Relaxed structures from a DFT study of an O vacancy near the interface of SiO2 on Si(001)

They can include metastable forms and reference structures, such as a clean host or a free molecule. Learned potentials proposed many of the starting structures, and made any amorphous part.

A periodic cell (H6O85Si166, charge -2), relaxed in r2SCAN:
257
Lattice="12.1738 0 0 0 12.1738 0 -0.3008 0.1299 29.8115" pbc="T T T"
O 3.932 1.41 0.074
O 6.013 6.082 0.063
Si 9.371 11.284 0.12
Si 2.476 8.958 0.389
O 10.43 10.097 0.406
Si 2.388 0.948 0.497
Si 5.455 1.932 0.532
Si 4.526 5.565 0.62
Si 11.747 7.677 0.597
Si 7.14 10.584 0.648
Si 11.901 3.888 0.694
Si 7.485 6.627 0.69
Si 9.526 3.269 0.906
O 9.947 0.296 1.041
Si 2.379 11.007 1.648
Si 3.549 7.349 1.8
Si 6.165 0.127 1.911
Si 1.187 2.447 1.892
Si 12.131 5.861 1.937
Si 7.227 8.603 1.932
Si 10.934 9.451 1.866
Si 4.918 3.715 1.977
Si 8.451 4.985 2.053
Si 9.721 1.404 2.237
Si 0.547 10.438 3.114
Si 4.218 11.586 3.121
Si 2.998 3.143 3.246
Si 1.788 6.646 3.219
Si 5.348 8.018 3.228
Si 9.08 9.11 3.304
Si 7.854 0.706 3.435
Si 11.658 1.806 3.425
Si 6.674 4.294 3.396
Si 10.3 5.566 3.374
Si 3.585 1.238 4.541
Si 1.156 8.563 4.505
Si 6.018 6.19 4.63
Si 4.79 9.822 4.614
Si 10.933 3.689 4.678
Si 2.421 4.919 4.673
Si 9.694 7.361 4.738
Si 8.474 10.968 4.66
Si -0.005 12.12 4.697
Si 7.242 2.498 4.785
Si 1.819 0.622 6
Si 5.368 1.844 6.014
Si 0.581 4.316 6.025
Si 4.23 5.541 6.025
Si 7.838 6.744 6.041
Si 11.562 7.99 6
Si 2.96 9.171 5.951
Si 6.627 10.374 6.006
Si 10.3 11.572 6.029
Si 9.11 3.088 6.065
Si 6.02 0.031 7.367
Si 9.701 1.241 7.384
Si 1.181 2.465 7.354
Si 4.806 3.69 7.364
Si 8.468 4.917 7.399
Si -0.03 6.149 7.365
Si 3.596 7.37 7.354
Si 7.235 8.566 7.394
Si 10.913 9.769 7.405
Si 2.391 10.978 7.359
Si 7.854 0.649 8.727
Si 11.526 1.872 8.733
Si 2.989 3.088 8.731
Si 6.631 4.285 8.741
Si 10.31 5.534 8.733
Si 1.783 6.743 8.733
Si 0.563 10.408 8.746
Si 4.2 11.584 8.734
Si 5.416 7.945 8.751
Si 9.072 9.155 8.76
Si -0.047 0.066 10.111
Si 3.588 1.255 10.093
Si 7.258 2.471 10.109
Si 10.925 3.706 10.1
Si 2.396 4.913 10.104
Si 6.013 6.102 10.128
Si 9.667 7.313 10.125
Si 1.147 8.56 10.088
Si 4.81 9.773 10.11
Si 8.463 11.006 10.097
Si 5.416 1.857 11.446
Si 2.974 9.146 11.441
Si 1.771 0.673 11.482
Si 9.087 3.114 11.459
Si 0.591 4.288 11.467
Si 4.193 5.505 11.516
Si 7.84 6.687 11.501
Si 11.503 7.934 11.452
Si 6.634 10.407 11.457
Si 10.287 11.636 11.452
Si 6.02 0.06 12.827
Si 9.702 1.308 12.82
Si 4.824 3.648 12.846
Si -0.014 6.111 12.813
Si 7.207 8.556 12.782
Si 10.854 9.774 12.768
Si 2.353 10.969 12.767
Si 1.203 2.496 12.893
Si 8.469 4.876 12.916
Si 3.553 7.352 12.853
Si 9.007 9.206 14.124
Si 0.519 10.331 14.098
Si 4.16 11.562 14.134
Si 7.853 0.755 14.172
Si 11.515 1.911 14.225
Si 10.375 5.52 14.2
Si 5.393 7.989 14.169
Si 3.066 3.02 14.294
Si 6.596 4.235 14.278
Si 1.755 6.702 14.261
Si 9.737 7.413 15.447
Si 8.385 11.069 15.448
Si -0.086 12.158 15.426
Si 5.996 6.172 15.493
Si 3.596 1.109 15.634
Si 2.515 4.896 15.617
Si 1.069 8.552 15.571
Si 4.788 9.792 15.56
Si 10.934 3.719 15.654
Si 7.173 2.402 15.756
Si 7.957 6.599 16.659
Si 10.295 11.444 16.728
Si 1.782 0.105 16.818
Si 2.846 9.368 16.831
Si 6.453 10.934 16.787
Si 8.9 3.569 16.911
Si 0.691 4.325 16.941
Si 11.265 8.478 16.897
Si 5.554 1.053 16.99
Si 4.325 5.583 17.022
O 8.308 5.082 17.178
O 10.756 9.973 17.296
O 2.334 10.83 17.361
O 0.414 5.774 17.643
H 4.825 4.379 17.756
H 10.048 0.159 17.896
O 7.849 7.63 17.927
O 1.256 0.762 18.224
O 1.032 3.357 18.225
O 3.087 8.444 18.189
O 6.888 10.167 18.199
O 11.357 7.853 18.413
O 9.229 3.124 18.467
Si 4.151 7.305 18.662
Si 7.033 8.681 18.827
Si 11.713 6.355 18.861
O 10.371 5.486 19.034
O 5.546 8.073 19.014
Si 1.572 2.093 19.063
Si 4.603 1.352 19.172
O 3.184 2.185 19.264
Si 9.666 4.167 19.632
O 4.338 12.021 19.782
O 3.709 6.708 20.139
O 5.611 2.142 20.178
O 0.404 6.346 20.212
O 7.848 8.813 20.221
O 0.773 1.983 20.478
O 8.412 4.661 20.504
H 2.116 11.016 20.522
O 10.749 3.429 20.55
O 6.065 5.707 20.854
O 7.974 1.403 21.045
Si 3.439 11.402 21.002
O 10.58 0.874 21.172
Si 11.526 2.2 21.217
H 2.306 8.026 21.162
O 8.782 11.099 21.219
Si 4.687 6.359 21.399
Si 6.538 1.993 21.487
Si 7.257 4.899 21.582
Si 8.111 9.669 21.563
Si 9.103 0.432 21.678
Si 0.486 6.905 21.715
O 4.159 10.11 21.665
O 1.64 8.028 21.858
O 3.299 0.376 22.145
O 6.734 3.465 22.13
O 11.239 7.54 22.14
O 5.041 7.715 22.197
O 3.97 5.254 22.337
O 6.684 9.852 22.289
O 5.83 1.034 22.598
O 9.107 8.93 22.584
Si 5.202 9.28 22.566
O 0.763 5.619 22.66
O 11.753 2.625 22.767
O 7.721 5.768 22.873
Si 4.303 1.125 23.16
O 3.905 2.685 23.159
O 8.972 0.603 23.287
O 9.934 4.538 23.281
Si 10.31 8.149 23.301
Si 3.865 4.229 23.584
Si 10.986 3.482 23.908
Si 8.89 5.567 23.978
Si 1.064 5.273 24.201
O 9.657 6.973 24.224
O 4.952 9.462 24.165
O 2.445 4.467 24.305
O 11.222 9.096 24.257
O 11.164 0.175 24.56
O 4.193 0.411 24.615
Si 9.747 0.943 24.656
O 5.035 4.527 24.671
O 10.096 2.508 24.834
O -0.096 4.294 24.78
O 1.62 12.009 24.916
O 1.115 6.644 25.037
O 4.791 7.08 25.084
O 8.33 4.958 25.366
Si 5.415 8.536 25.418
O 7.041 8.545 25.572
Si 0.169 12.143 25.632
Si 3.029 12.268 25.696
Si 4.925 5.657 25.832
O 8.853 0.52 25.91
Si 11.148 9.363 25.865
O 9.56 9.481 26.132
O -0.226 10.712 26.324
Si 1.089 7.361 26.487
O 2.228 8.51 26.485
O 0.293 1.31 26.575
O 2.892 1.408 26.641
O 11.828 8.107 26.649
Si 8.039 9.275 26.635
O 3.643 5.295 26.724
O 6.251 5.811 26.726
O 3.242 11.001 26.668
Si 7.65 5.009 26.843
O 4.787 8.996 26.839
O 7.399 10.745 26.88
Si 3.288 9.484 27.225
Si 8.137 12.142 27.238
Si 1.567 1.929 27.43
O 7.173 3.562 27.393
O 1.767 3.55 27.585
O 1.361 6.199 27.599
O 7.063 1.022 27.827
Si 2.477 5.015 27.802
O 8.684 5.801 27.811
O 8.144 8.407 27.984
O 9.254 11.842 28.367
Si 7.003 2.463 28.607
O 1.344 1.195 28.85
Si 8.739 7.122 28.801
O 3.016 9.399 28.811
H -0.187 4.266 29.091
O 3.2 5.162 29.24
H 6.056 10.513 29.21
O 10.284 7.415 29.27
O 8.358 2.731 29.462
O 0.686 8.462 29.765

A periodic cell (H6O85Si166, charge +2), relaxed in r2SCAN:
257
Lattice="12.1738 0 0 0 12.1738 0 -0.3008 0.1299 29.8115" pbc="T T T"
O 5.954 6.04 0.036
Si 9.32 11.131 0.137
O 3.721 1.234 0.36
Si 2.457 8.915 0.403
O 10.438 10.048 0.504
Si 2.124 0.809 0.614
Si 4.463 5.554 0.582
Si 7.457 6.576 0.582
Si 11.733 7.645 0.6
Si 7.09 10.44 0.625
Si 9.742 3.249 0.66
Si 12.037 3.912 0.718
O 9.807 0.279 0.895
Si 5.049 1.676 1.147
Si 2.266 10.89 1.732
Si 8.455 4.872 1.845
Si 3.52 7.308 1.821
Si 7.206 8.487 1.933
Si 10.919 9.36 1.944
Si 1.101 2.39 1.99
Si 12.12 5.855 1.968
Si 6.15 12.057 2.035
Si 9.64 1.398 2.081
Si 4.824 3.759 2.063
Si 5.325 7.952 3.24
Si 0.485 10.35 3.215
Si 4.111 11.483 3.201
Si 2.914 3.08 3.333
Si 6.716 4.237 3.336
Si 10.232 5.49 3.308
Si 1.769 6.613 3.257
Si 9.039 9.039 3.324
Si 7.858 0.671 3.426
Si 11.52 1.748 3.42
Si 3.546 1.178 4.593
Si 6.018 6.117 4.609
Si 1.125 8.495 4.57
Si 10.853 3.647 4.667
Si 2.37 4.889 4.717
Si 9.644 7.269 4.725
Si 4.761 9.732 4.657
Si 8.465 10.922 4.66
Si 12.095 12.087 4.714
Si 7.211 2.453 4.769
Si 1.753 0.58 6.018
Si 5.345 1.804 6.021
Si 0.509 4.263 6.024
Si 4.221 5.483 6.021
Si 7.805 6.691 6.047
Si 11.507 7.908 6.01
Si 2.925 9.112 5.993
Si 6.609 10.344 6.007
Si 9.061 3.043 6.075
Si 10.261 11.519 6.06
Si 9.664 1.199 7.398
Si 1.133 2.428 7.366
Si 4.779 3.644 7.382
Si 8.427 4.87 7.414
Si -0.072 6.09 7.386
Si 3.584 7.308 7.377
Si 7.213 8.524 7.396
Si 10.878 9.706 7.412
Si 2.35 10.937 7.38
Si 5.992 12.165 7.379
Si 7.821 0.615 8.738
Si 11.488 1.831 8.743
Si 2.951 3.054 8.735
Si 10.271 5.489 8.748
Si 1.757 6.69 8.74
Si 4.168 11.552 8.742
Si 6.598 4.248 8.76
Si 5.397 7.914 8.764
Si 9.043 9.112 8.77
Si 0.527 10.357 8.756
Si 3.561 1.226 10.089
Si 7.231 2.438 10.116
Si 10.897 3.667 10.109
Si 2.374 4.874 10.115
Si 5.991 6.072 10.135
Si 9.642 7.277 10.134
Si 1.132 8.517 10.091
Si 4.783 9.744 10.112
Si 8.433 10.969 10.098
Si -0.079 12.198 10.111
Si 5.388 1.835 11.448
Si 2.952 9.114 11.449
Si 1.744 0.64 11.475
Si 9.06 3.087 11.466
Si 0.566 4.26 11.475
Si 4.171 5.481 11.523
Si 7.819 6.66 11.51
Si 11.483 7.906 11.456
Si 6.605 10.382 11.46
Si 10.254 11.604 11.453
Si 9.677 1.281 12.815
Si -0.03 6.089 12.817
Si 7.185 8.534 12.785
Si 10.831 9.748 12.766
Si 2.332 10.945 12.768
Si 5.994 12.215 12.828
Si 1.191 2.466 12.888
Si 4.813 3.631 12.857
Si 8.453 4.85 12.922
Si 3.537 7.327 12.871
Si 8.982 9.191 14.116
Si 0.497 10.311 14.089
Si 4.137 11.552 14.132
Si 7.827 0.751 14.159
Si 11.497 1.885 14.199
Si 10.358 5.506 14.194
Si 5.382 7.968 14.18
Si 3.052 3.006 14.288
Si 6.587 4.226 14.287
Si 1.736 6.679 14.268
Si 9.708 7.401 15.441
Si 8.367 11.068 15.428
Si -0.103 12.144 15.416
Si 6.005 6.162 15.517
Si 4.775 9.786 15.547
Si 3.589 1.104 15.634
Si 10.942 3.694 15.623
Si 2.509 4.872 15.624
Si 1.046 8.538 15.565
Si 7.158 2.399 15.756
Si 7.961 6.596 16.712
Si 10.276 11.434 16.721
Si 1.767 0.113 16.811
Si 2.826 9.368 16.809
Si 6.437 10.946 16.767
Si 8.92 3.553 16.877
Si 11.238 8.458 16.885
Si 5.534 1.07 17.013
Si 0.688 4.287 16.955
Si 4.319 5.576 17.021
O 8.349 5.07 17.177
O 10.728 9.954 17.262
O 2.323 10.834 17.324
O 0.371 5.763 17.568
H 4.803 4.368 17.758
H 10.029 0.15 17.887
O 7.861 7.622 17.988
O 1.244 0.77 18.208
O 3.07 8.443 18.153
O 6.906 10.182 18.154
O 1.024 3.358 18.268
O 9.324 3.065 18.392
O 11.299 7.817 18.386
Si 4.158 7.33 18.627
Si 11.736 6.34 18.837
Si 7.033 8.721 18.838
O 5.535 8.125 18.979
Si 1.552 2.071 19.097
O 10.445 5.423 19.109
Si 4.614 1.367 19.235
O 3.165 2.152 19.323
Si 9.683 4.092 19.598
O 4.403 12.024 19.823
O 0.539 6.408 20.105
O 3.698 6.739 20.094
O 5.629 2.171 20.228
O 7.808 8.961 20.241
O 8.331 4.56 20.322
O 0.716 1.906 20.489
O 10.67 3.318 20.585
H 2.238 10.903 20.556
O 6.049 5.776 20.694
H 2.568 8.017 21.006
Si 3.542 11.346 21.04
O 8.016 1.649 21.275
Si 11.512 2.163 21.292
Si 4.676 6.343 21.336
Si 7.258 4.994 21.414
O 8.489 11.308 21.403
O 10.543 0.857 21.479
Si 6.513 2.154 21.58
Si 0.675 7.062 21.566
Si 8.102 9.752 21.618
O 1.904 8.095 21.7
O 4.351 10.099 21.683
Si 9.007 0.557 21.92
O 11.503 7.874 21.921
O 6.654 3.67 22.145
O 3.355 0.295 22.201
O 3.993 5.184 22.226
O 5.007 7.633 22.241
O 9.349 9.178 22.443
O 7.885 6.008 22.519
O 6.786 9.621 22.535
O 0.809 5.801 22.579
Si 5.242 9.177 22.646
O 5.826 1.191 22.705
O 11.837 2.718 22.793
O 3.75 2.671 23.146
O 9.964 4.612 23.129
Si 10.557 8.377 23.103
Si 4.274 1.15 23.203
Si 3.841 4.226 23.513
O 8.862 0.734 23.574
Si 9.019 5.821 23.645
Si 11.056 3.664 23.839
O 9.919 7.121 23.908
Si 1.118 5.453 24.109
O 11.404 9.24 24.197
O 4.895 9.339 24.237
O 2.458 4.594 24.253
O 5.028 4.462 24.605
O 11.087 0.245 24.713
O 4.168 0.479 24.688
O -0.086 4.537 24.709
Si 9.807 1.193 24.782
O 10.194 2.735 24.865
O 8.314 5.474 25.046
O 1.235 6.812 24.953
O 1.595 12.029 25.005
O 4.829 6.968 25.266
Si 5.395 8.456 25.495
O 7.033 8.46 25.611
Si 0.15 12.153 25.719
Si 3.02 0.115 25.763
Si 11.207 9.367 25.803
Si 4.944 5.477 25.858
O 9.592 9.415 25.979
O 9.045 1.064 26.347
Si 1.132 7.396 26.447
O -0.26 10.723 26.388
Si 7.849 5.172 26.531
Si 8.09 9.274 26.517
O 7.493 10.831 26.54
O 11.847 8.103 26.602
O 2.246 8.556 26.564
O 0.235 1.319 26.661
O 7.979 3.546 26.688
O 3.29 11.018 26.72
O 2.85 1.384 26.77
O 3.683 5.081 26.766
O 6.283 5.439 26.769
O 4.817 8.988 26.919
Si 3.322 9.508 27.284
Si 8.175 12.06 27.271
Si 1.511 1.905 27.517
O 1.387 6.174 27.5
Si 8.365 2.331 27.589
O 8.741 5.984 27.611
O 1.691 3.518 27.666
Si 2.448 4.964 27.782
O 7.291 1.126 27.892
O 8.194 8.59 27.983
O 9.225 11.532 28.344
Si 8.73 7.214 28.71
O 1.231 1.156 28.93
O 9.132 2.785 28.898
O 3.035 9.43 28.879
H -0.019 4.276 29.13
H 6.007 10.448 29.174
O 3.112 5.16 29.254
O 10.249 7.431 29.288
O 0.671 8.421 29.776

A periodic cell (H6O85Si166, charge +1, net moment 1 μB), relaxed in r2SCAN:
257
Lattice="12.1738 0 0 0 12.1738 0 -0.3008 0.1299 29.8115" pbc="T T T"
O 5.956 6.054 0.045
Si 9.308 11.138 0.156
O 3.736 1.251 0.287
Si 2.46 8.921 0.424
O 10.423 10.045 0.514
Si 2.182 0.83 0.61
Si 4.48 5.527 0.618
Si 7.452 6.587 0.6
Si 11.736 7.649 0.612
Si 9.738 3.256 0.683
Si 12.041 3.906 0.732
Si 7.073 10.494 0.668
Si 5.229 1.764 0.757
O 9.831 0.288 0.894
Si 2.281 10.909 1.734
Si 3.523 7.302 1.824
Si 8.447 4.875 1.861
Si 7.198 8.511 1.934
Si 1.124 2.389 1.995
Si 4.833 3.682 2.016
Si 12.122 5.855 1.976
Si 10.915 9.363 1.953
Si 6.084 12.159 1.994
Si 9.637 1.396 2.089
Si 5.322 7.956 3.244
Si 0.492 10.359 3.207
Si 4.138 11.487 3.189
Si 2.945 3.1 3.314
Si 6.686 4.227 3.316
Si 10.23 5.491 3.312
Si 1.772 6.616 3.264
Si 9.032 9.04 3.329
Si 7.827 0.668 3.398
Si 11.528 1.752 3.412
Si 3.549 1.182 4.569
Si 6.012 6.109 4.597
Si 1.123 8.502 4.568
Si 4.747 9.741 4.649
Si 8.453 10.934 4.647
Si 10.857 3.646 4.666
Si 2.368 4.88 4.712
Si 9.64 7.27 4.728
Si 12.095 12.091 4.711
Si 7.212 2.454 4.753
Si 1.762 0.587 6.004
Si 5.343 1.805 6.006
Si 0.511 4.269 6.023
Si 4.215 5.485 6.015
Si 7.795 6.688 6.041
Si 11.505 7.912 6.008
Si 2.926 9.11 5.993
Si 6.6 10.344 5.997
Si 10.253 11.522 6.049
Si 9.056 3.044 6.065
Si 9.66 1.202 7.39
Si 1.133 2.428 7.359
Si 4.778 3.643 7.371
Si 8.424 4.869 7.408
Si 12.097 6.092 7.385
Si 3.578 7.306 7.375
Si 7.209 8.526 7.388
Si 10.873 9.711 7.406
Si 2.348 10.941 7.371
Si 5.99 12.168 7.369
Si 7.818 0.615 8.731
Si 11.486 1.832 8.736
Si 2.951 3.055 8.728
Si 10.266 5.491 8.744
Si 1.754 6.689 8.739
Si 0.525 10.361 8.748
Si 4.167 11.554 8.735
Si 6.595 4.247 8.754
Si 5.393 7.915 8.758
Si 9.038 9.113 8.763
Si 3.559 1.227 10.084
Si 7.228 2.438 10.111
Si 10.895 3.668 10.103
Si 2.371 4.872 10.111
Si 5.989 6.073 10.129
Si 9.638 7.279 10.13
Si 1.129 8.52 10.085
Si 4.781 9.745 10.106
Si 8.43 10.971 10.092
Si -0.082 12.199 10.106
Si 5.386 1.835 11.444
Si 2.95 9.115 11.444
Si 10.252 11.604 11.448
Si 1.742 0.64 11.471
Si 9.058 3.087 11.461
Si 0.563 4.258 11.472
Si 4.169 5.481 11.518
Si 7.815 6.661 11.506
Si 11.481 7.907 11.451
Si 6.603 10.382 11.456
Si 9.675 1.281 12.812
Si -0.032 6.089 12.812
Si 7.183 8.535 12.782
Si 10.829 9.749 12.763
Si 2.33 10.946 12.765
Si 5.992 12.215 12.824
Si 1.188 2.465 12.885
Si 4.811 3.631 12.853
Si 8.451 4.85 12.918
Si 3.535 7.328 12.866
Si 8.981 9.19 14.114
Si 0.496 10.311 14.087
Si 4.135 11.552 14.13
Si 7.825 0.75 14.158
Si 11.494 1.883 14.198
Si 10.357 5.506 14.191
Si 5.38 7.968 14.177
Si 3.05 3.005 14.286
Si 6.586 4.226 14.285
Si 1.734 6.68 14.264
Si 9.707 7.4 15.44
Si 8.366 11.066 15.427
Si -0.104 12.143 15.416
Si 6.004 6.163 15.514
Si 4.773 9.785 15.546
Si 3.588 1.103 15.633
Si 10.94 3.694 15.623
Si 2.507 4.873 15.622
Si 1.046 8.538 15.563
Si 7.156 2.399 15.755
Si 7.96 6.597 16.71
Si 10.275 11.431 16.72
Si 1.766 0.111 16.81
Si 2.826 9.367 16.809
Si 6.436 10.944 16.767
Si 8.918 3.554 16.877
Si 11.238 8.456 16.883
Si 5.532 1.067 17.014
Si 0.687 4.285 16.953
Si 4.318 5.577 17.019
O 8.346 5.071 17.18
O 10.726 9.952 17.264
O 2.322 10.832 17.326
O 0.369 5.759 17.574
H 4.801 4.371 17.76
H 10.029 0.145 17.888
O 7.861 7.622 17.989
O 1.246 0.766 18.211
O 3.072 8.444 18.156
O 6.903 10.181 18.157
O 1.028 3.355 18.266
O 9.319 3.067 18.394
O 11.301 7.817 18.387
Si 4.16 7.329 18.628
Si 11.733 6.339 18.839
Si 7.035 8.72 18.839
O 5.537 8.122 18.984
Si 1.554 2.069 19.097
O 10.438 5.427 19.111
Si 4.615 1.361 19.238
O 3.168 2.15 19.325
Si 9.681 4.092 19.6
O 4.4 12.02 19.83
O 0.532 6.403 20.111
O 3.701 6.737 20.097
O 5.631 2.163 20.232
O 7.811 8.96 20.242
O 8.332 4.557 20.332
O 0.719 1.907 20.49
O 10.675 3.319 20.58
H 2.232 10.909 20.564
O 6.05 5.77 20.701
H 2.567 8.004 21.002
Si 3.537 11.347 21.049
O 8.016 1.64 21.282
Si 11.515 2.167 21.294
Si 4.678 6.342 21.34
Si 7.258 4.989 21.425
O 8.505 11.303 21.402
O 10.546 0.86 21.479
Si 6.513 2.145 21.586
Si 0.669 7.063 21.57
Si 8.104 9.751 21.62
O 1.899 8.096 21.691
O 4.341 10.096 21.691
Si 9.014 0.553 21.928
O 11.498 7.879 21.919
O 6.654 3.661 22.15
O 3.354 0.295 22.209
O 3.992 5.186 22.231
O 5.012 7.635 22.239
O 7.88 6 22.533
O 9.339 9.166 22.453
O 6.78 9.633 22.526
O 0.805 5.808 22.587
O 5.825 1.182 22.71
Si 5.24 9.178 22.652
O 11.842 2.724 22.791
O 3.759 2.671 23.141
O 9.959 4.604 23.13
Si 10.556 8.372 23.11
Si 4.274 1.148 23.214
Si 3.84 4.226 23.519
O 8.87 0.725 23.577
Si 9.018 5.812 23.659
Si 11.053 3.66 23.844
O 9.925 7.11 23.909
Si 1.115 5.452 24.118
O 2.449 4.581 24.245
O 11.408 9.235 24.198
O 4.899 9.336 24.241
O 5.024 4.462 24.609
O 11.1 0.247 24.709
O 4.167 0.482 24.698
O -0.093 4.54 24.711
Si 9.81 1.182 24.796
O 10.194 2.727 24.863
O 1.245 6.808 24.962
O 1.601 12.023 25.013
O 8.322 5.468 25.062
O 4.834 6.965 25.264
Si 5.4 8.453 25.503
O 7.037 8.457 25.608
Si 0.156 12.155 25.726
Si 3.022 0.113 25.78
Si 11.211 9.364 25.807
Si 4.943 5.476 25.867
O 9.597 9.403 25.973
O 9.054 1.047 26.345
O -0.26 10.722 26.387
Si 7.852 5.165 26.549
Si 1.141 7.392 26.459
Si 8.096 9.266 26.522
O 7.506 10.823 26.534
O 11.855 8.101 26.601
O 2.254 8.553 26.567
O 0.24 1.321 26.662
O 7.977 3.537 26.692
O 3.299 11.01 26.722
O 2.848 1.379 26.784
O 3.676 5.085 26.763
O 6.284 5.436 26.77
O 4.822 8.982 26.924
Si 3.328 9.503 27.299
Si 8.185 12.051 27.275
Si 1.511 1.902 27.541
O 1.389 6.169 27.508
Si 8.341 2.333 27.62
O 8.74 5.975 27.627
O 1.697 3.517 27.673
Si 2.455 4.963 27.803
O 7.287 1.11 27.88
O 8.2 8.577 27.98
O 9.224 11.525 28.355
Si 8.731 7.209 28.73
O 1.206 1.156 28.943
O 9.115 2.791 28.917
O 3.035 9.424 28.888
H -0.024 4.284 29.143
H 6.044 10.456 29.187
O 3.124 5.17 29.261
O 10.255 7.432 29.293
O 0.673 8.427 29.786
